Relaxed structures from a DFT study of gaseous C3F8; name: octafluoropropane

They can include metastable forms and fragments. An ion may have rearranged or come apart. Learned potentials proposed many of the starting structures.

The neutral form of the molecule with SMILES FC(F)(F)C(F)(F)C(F)(F)F (3 C and 8 F atoms, singlet), relaxed in ωB97X-D3(BJ):
11
pbc="F F F"
F 2.33 0.674 -0.022
C 1.277 -0.051 -0.395
F 1.08 0.116 -1.702
F 1.534 -1.335 -0.155
C 0.034 0.419 0.413
F -0.128 1.736 0.201
F 0.284 0.208 1.717
C -1.304 -0.29 0.058
F -1.642 -0.05 -1.207
F -2.262 0.179 0.855
F -1.201 -1.606 0.238

The cation of the molecule with SMILES FC(F)(F)C(F)(F)C(F)(F)F (3 C and 8 F atoms, charge +1, doublet), relaxed in ωB97X-D3(BJ):
11
pbc="F F F"
F 1.357 -1.366 0.056
C 1.383 -0.104 -0.321
F 2.493 0.485 0.075
F 1.226 0.008 -1.621
C 0.208 0.674 0.402
F -0.107 1.813 -0.092
F 0.199 0.629 1.683
C -1.531 -0.445 -0.015
F -1.483 -0.593 -1.281
F -2.394 0.388 0.425
F -1.351 -1.492 0.691

The anion of the molecule with SMILES FC(F)(F)C(F)(F)C(F)(F)F (3 C and 8 F atoms, charge -1, doublet), relaxed in ωB97X-D3(BJ):
11
pbc="F F F"
F 2.223 0.931 -0.044
C 1.271 0.03 -0.342
F 1.105 0.013 -1.672
F 1.844 -1.193 -0.03
C 0.013 0.295 0.394
F -0.464 2.181 -0.206
F 0.227 0.423 1.728
C -1.23 -0.456 0.104
F -1.536 -0.479 -1.201
F -2.281 0.041 0.779
F -1.172 -1.787 0.488
